Relaxed surfaces of Ir6ZnAl5 (Immm)

Miller indices refer to the conventional cell with roughly a = 4.2 Å, b = 6.0 Å, c = 12.7 Å. A slab's termination, or an adsorbate's site, needn't be the most stable one. Unless it was free, the lattice is the bulk crystal's, which may come from another functional.

A (001) slab (10 Al, 12 Ir and 2 Zn atoms), relaxed in RPBE with the first 8 atoms held:
24
Lattice="4.2866 0 0 0 6.0682 0 0 0 25.0554" pbc="T T F"
Al 2.143 0 11.446
Ir 0 1.504 11.424
Ir 0 4.564 11.424
Al 2.143 3.034 11.465
Al 0 0 13.591
Ir 2.143 1.491 13.591
Zn 0 3.034 13.591
Ir 2.143 4.577 13.591
Zn 2.143 0 6.879
Al 2.143 3.034 7.114
Ir 0 1.523 7.275
Ir 0 4.545 7.275
Al 0 0 9.279
Al 0 3.034 9.291
Ir 2.143 1.521 9.361
Ir 2.143 4.547 9.361
Ir 0 1.505 15.712
Al 2.143 3.034 15.748
Ir 0 4.563 15.712
Al 2.143 0 15.768
Ir 2.143 1.521 17.794
Ir 2.143 4.547 17.794
Al 0 0 17.959
Al 0 3.034 17.975

A (001) slab with H added as an adsorbate (20 Al, 1 H, 24 Ir and 4 Zn atoms), relaxed in RPBE with the first 32 atoms held:
49
Lattice="4.2866 6.0682 0 -4.2866 6.0682 0 0 0 25.0554" pbc="T T F"
Zn -2.143 6.068 5.629
Zn 2.143 6.068 5.629
Al -2.143 3.034 5.864
Al 2.143 3.034 5.864
Ir 0 1.523 6.025
Ir 0 4.545 6.025
Ir 0 7.591 6.025
Ir 0 10.614 6.025
Al 0 0 8.029
Al 0 3.034 8.041
Al 0 6.068 8.029
Al 0 9.102 8.041
Ir -2.143 4.547 8.111
Ir 2.143 4.547 8.111
Ir -2.143 7.589 8.111
Ir 2.143 7.589 8.111
Ir 0 1.504 10.174
Al -2.143 3.034 10.215
Al 2.143 3.034 10.215
Ir 0 4.564 10.174
Al -2.143 6.068 10.196
Al 2.143 6.068 10.196
Ir 0 7.573 10.174
Ir 0 10.632 10.174
Al 0 0 12.341
Zn 0 3.034 12.341
Ir -2.143 4.577 12.341
Ir 2.143 4.577 12.341
Al 0 6.068 12.341
Ir -2.143 7.559 12.341
Ir 2.143 7.559 12.341
Zn 0 9.102 12.341
Ir -0.001 1.504 14.471
Al -2.144 3.05 14.497
Ir 0.037 4.563 14.461
Al -2.144 6.052 14.517
Al 2.143 6.092 14.533
Ir 0 7.572 14.471
Al -2.144 9.078 14.509
Ir -0.039 10.631 14.461
Ir -2.143 4.547 16.539
Ir 2.144 4.547 16.633
Ir -2.143 7.553 16.552
Ir 2.143 7.63 16.552
Al 0.012 3.053 16.727
Al 0.012 6.052 16.709
Al 4.275 6.052 16.71
Al -0.012 9.121 16.727
H 2.122 4.541 18.25

A (001) slab with H added as an adsorbate (20 Al, 1 H, 24 Ir and 4 Zn atoms), relaxed in RPBE with the first 32 atoms held:
49
Lattice="4.2866 6.0682 0 -4.2866 6.0682 0 0 0 25.0554" pbc="T T F"
Al 0 0 5.846
Al 0 3.034 5.83
Al 0 6.068 5.846
Al 0 9.102 5.83
Ir -2.143 4.547 6.011
Ir 2.143 4.547 6.011
Ir -2.143 7.59 6.011
Ir 2.143 7.59 6.011
Al -2.143 6.068 8.038
Al 2.143 6.068 8.038
Ir 0 1.505 8.093
Al -2.143 3.034 8.058
Al 2.143 3.034 8.058
Ir 0 4.563 8.093
Ir 0 7.573 8.093
Ir 0 10.632 8.093
Al 0 0 10.215
Zn 0 3.034 10.215
Ir -2.143 4.577 10.215
Ir 2.143 4.577 10.215
Al 0 6.068 10.215
Ir -2.143 7.559 10.215
Ir 2.143 7.559 10.215
Zn 0 9.102 10.215
Al -2.143 3.034 12.341
Al 2.143 3.034 12.341
Ir 0 1.504 12.381
Ir 0 4.564 12.381
Al -2.143 6.068 12.36
Al 2.143 6.068 12.36
Ir 0 7.573 12.381
Ir 0 10.632 12.381
Ir -2.16 7.589 14.445
Ir 2.183 7.591 14.443
Al 0.002 3.048 14.519
Ir 2.145 4.545 14.453
Ir -2.146 4.552 14.45
Al 0.01 6.08 14.517
Al 0.009 9.091 14.511
Al 0 12.123 14.551
Ir -0.013 4.579 16.519
Ir -0.014 7.582 16.517
Ir -0.012 10.568 16.539
Ir -0.026 1.536 16.615
Al 2.116 3.009 16.697
Al 2.144 9.087 16.697
Zn -2.175 6.075 16.926
Zn 2.15 6.069 16.935
H 0.39 1.533 18.185

A (001) slab with H added as an adsorbate (20 Al, 1 H, 24 Ir and 4 Zn atoms), relaxed in RPBE with the first 32 atoms held:
49
Lattice="4.2866 6.0682 0 -4.2866 6.0682 0 0 0 25.0554" pbc="T T F"
Al 0 0 5.846
Al 0 3.034 5.83
Al 0 6.068 5.846
Al 0 9.102 5.83
Ir -2.143 4.547 6.011
Ir 2.143 4.547 6.011
Ir -2.143 7.59 6.011
Ir 2.143 7.59 6.011
Al -2.143 6.068 8.038
Al 2.143 6.068 8.038
Ir 0 1.505 8.093
Al -2.143 3.034 8.058
Al 2.143 3.034 8.058
Ir 0 4.563 8.093
Ir 0 7.573 8.093
Ir 0 10.632 8.093
Al 0 0 10.215
Zn 0 3.034 10.215
Ir -2.143 4.577 10.215
Ir 2.143 4.577 10.215
Al 0 6.068 10.215
Ir -2.143 7.559 10.215
Ir 2.143 7.559 10.215
Zn 0 9.102 10.215
Al -2.143 3.034 12.341
Al 2.143 3.034 12.341
Ir 0 1.504 12.381
Ir 0 4.564 12.381
Al -2.143 6.068 12.36
Al 2.143 6.068 12.36
Ir 0 7.573 12.381
Ir 0 10.632 12.381
Ir 2.148 4.55 14.448
Ir -2.148 4.553 14.45
Ir -2.148 7.584 14.45
Ir 2.148 7.587 14.448
Al 0.001 3.026 14.496
Al 0.001 6.068 14.542
Al 4.284 6.068 14.544
Al 0.001 9.11 14.496
Ir -0.003 4.491 16.516
Ir -0.003 7.646 16.516
Ir -0.009 1.522 16.585
Ir -0.009 10.615 16.585
Al -2.147 3.039 16.721
Al 2.139 3.029 16.721
Zn -2.069 6.068 16.907
Zn 2.077 6.068 16.898
H -4.138 6.068 17.588

A (001) slab with OH added as an adsorbate (20 Al, 1 H, 24 Ir, 1 O and 4 Zn atoms), relaxed in RPBE with the first 32 atoms held:
50
Lattice="4.2866 6.0682 0 -4.2866 6.0682 0 0 0 25.0554" pbc="T T F"
Zn -2.143 6.068 5.629
Zn 2.143 6.068 5.629
Al -2.143 3.034 5.864
Al 2.143 3.034 5.864
Ir 0 1.523 6.025
Ir 0 4.545 6.025
Ir 0 7.591 6.025
Ir 0 10.614 6.025
Al 0 0 8.029
Al 0 3.034 8.041
Al 0 6.068 8.029
Al 0 9.102 8.041
Ir -2.143 4.547 8.111
Ir 2.143 4.547 8.111
Ir -2.143 7.589 8.111
Ir 2.143 7.589 8.111
Ir 0 1.504 10.174
Al -2.143 3.034 10.215
Al 2.143 3.034 10.215
Ir 0 4.564 10.174
Al -2.143 6.068 10.196
Al 2.143 6.068 10.196
Ir 0 7.573 10.174
Ir 0 10.632 10.174
Al 0 0 12.341
Zn 0 3.034 12.341
Ir -2.143 4.577 12.341
Ir 2.143 4.577 12.341
Al 0 6.068 12.341
Ir -2.143 7.559 12.341
Ir 2.143 7.559 12.341
Zn 0 9.102 12.341
Ir -0.011 1.512 14.527
Al -2.147 3.044 14.485
Ir -0.003 4.559 14.463
Al -2.143 6.076 14.501
Al 2.142 6.062 14.505
Ir 0.018 7.573 14.459
Al -2.141 9.098 14.479
Ir -0.003 10.642 14.462
Ir 2.133 4.536 16.534
Ir -2.153 4.559 16.535
Ir -2.072 7.593 16.519
Ir 2.001 7.591 16.513
Al -0.019 6.039 16.717
Al -0.018 9.134 16.733
Al -0.002 12.128 16.745
Al -0.003 3.043 16.763
O -0.473 1.513 18.021
H -0.771 1.507 18.949

A (001) slab with OH added as an adsorbate (20 Al, 1 H, 24 Ir, 1 O and 4 Zn atoms), relaxed in RPBE with the first 32 atoms held:
50
Lattice="4.2866 6.0682 0 -4.2866 6.0682 0 0 0 25.0554" pbc="T T F"
Al 0 0 5.846
Al 0 3.034 5.83
Al 0 6.068 5.846
Al 0 9.102 5.83
Ir -2.143 4.547 6.011
Ir 2.143 4.547 6.011
Ir -2.143 7.59 6.011
Ir 2.143 7.59 6.011
Al -2.143 6.068 8.038
Al 2.143 6.068 8.038
Ir 0 1.505 8.093
Al -2.143 3.034 8.058
Al 2.143 3.034 8.058
Ir 0 4.563 8.093
Ir 0 7.573 8.093
Ir 0 10.632 8.093
Al 0 0 10.215
Zn 0 3.034 10.215
Ir -2.143 4.577 10.215
Ir 2.143 4.577 10.215
Al 0 6.068 10.215
Ir -2.143 7.559 10.215
Ir 2.143 7.559 10.215
Zn 0 9.102 10.215
Al -2.143 3.034 12.341
Al 2.143 3.034 12.341
Ir 0 1.504 12.381
Ir 0 4.564 12.381
Al -2.143 6.068 12.36
Al 2.143 6.068 12.36
Ir 0 7.573 12.381
Ir 0 10.632 12.381
Ir 2.169 4.554 14.449
Ir -2.153 7.592 14.432
Al -0.001 3.043 14.504
Ir -2.153 4.539 14.486
Al 0.005 6.054 14.488
Al 4.28 6.065 14.544
Ir 2.14 7.602 14.461
Al 0.003 9.102 14.501
Ir -0.024 1.549 16.532
Ir 0.009 4.572 16.507
Ir -0.031 7.545 16.476
Ir -0.107 10.55 16.545
Al 2.098 3.016 16.666
Al -2.117 3.028 16.824
Zn -2.18 6.094 16.831
Zn 2.133 6.085 16.928
O 1.347 9.96 18.267
H 0.82 9.417 18.881

A (001) slab with OH added as an adsorbate (20 Al, 1 H, 24 Ir, 1 O and 4 Zn atoms), relaxed in RPBE with the first 32 atoms held:
50
Lattice="4.2866 6.0682 0 -4.2866 6.0682 0 0 0 25.0554" pbc="T T F"
Al 0 0 5.846
Al 0 3.034 5.83
Al 0 6.068 5.846
Al 0 9.102 5.83
Ir -2.143 4.547 6.011
Ir 2.143 4.547 6.011
Ir -2.143 7.59 6.011
Ir 2.143 7.59 6.011
Al -2.143 6.068 8.038
Al 2.143 6.068 8.038
Ir 0 1.505 8.093
Al -2.143 3.034 8.058
Al 2.143 3.034 8.058
Ir 0 4.563 8.093
Ir 0 7.573 8.093
Ir 0 10.632 8.093
Al 0 0 10.215
Zn 0 3.034 10.215
Ir -2.143 4.577 10.215
Ir 2.143 4.577 10.215
Al 0 6.068 10.215
Ir -2.143 7.559 10.215
Ir 2.143 7.559 10.215
Zn 0 9.102 10.215
Al -2.143 3.034 12.341
Al 2.143 3.034 12.341
Ir 0 1.504 12.381
Ir 0 4.564 12.381
Al -2.143 6.068 12.36
Al 2.143 6.068 12.36
Ir 0 7.573 12.381
Ir 0 10.632 12.381
Ir 2.139 4.557 14.432
Ir -2.148 7.579 14.432
Al -0.002 3.034 14.491
Ir -2.132 4.533 14.48
Al -4.284 6.068 14.52
Al 0.003 6.069 14.52
Ir 2.155 7.604 14.48
Al -0.004 9.102 14.507
Ir 0.125 1.546 16.506
Ir 0.125 4.522 16.506
Ir 0.005 7.57 16.523
Ir 0.005 10.634 16.523
Al -2.053 9.102 16.658
Al 2.038 9.102 16.781
Zn -2.096 6.04 16.879
Zn 2.191 6.096 16.879
O -1.154 3.034 18.223
H -1.327 3.034 19.178
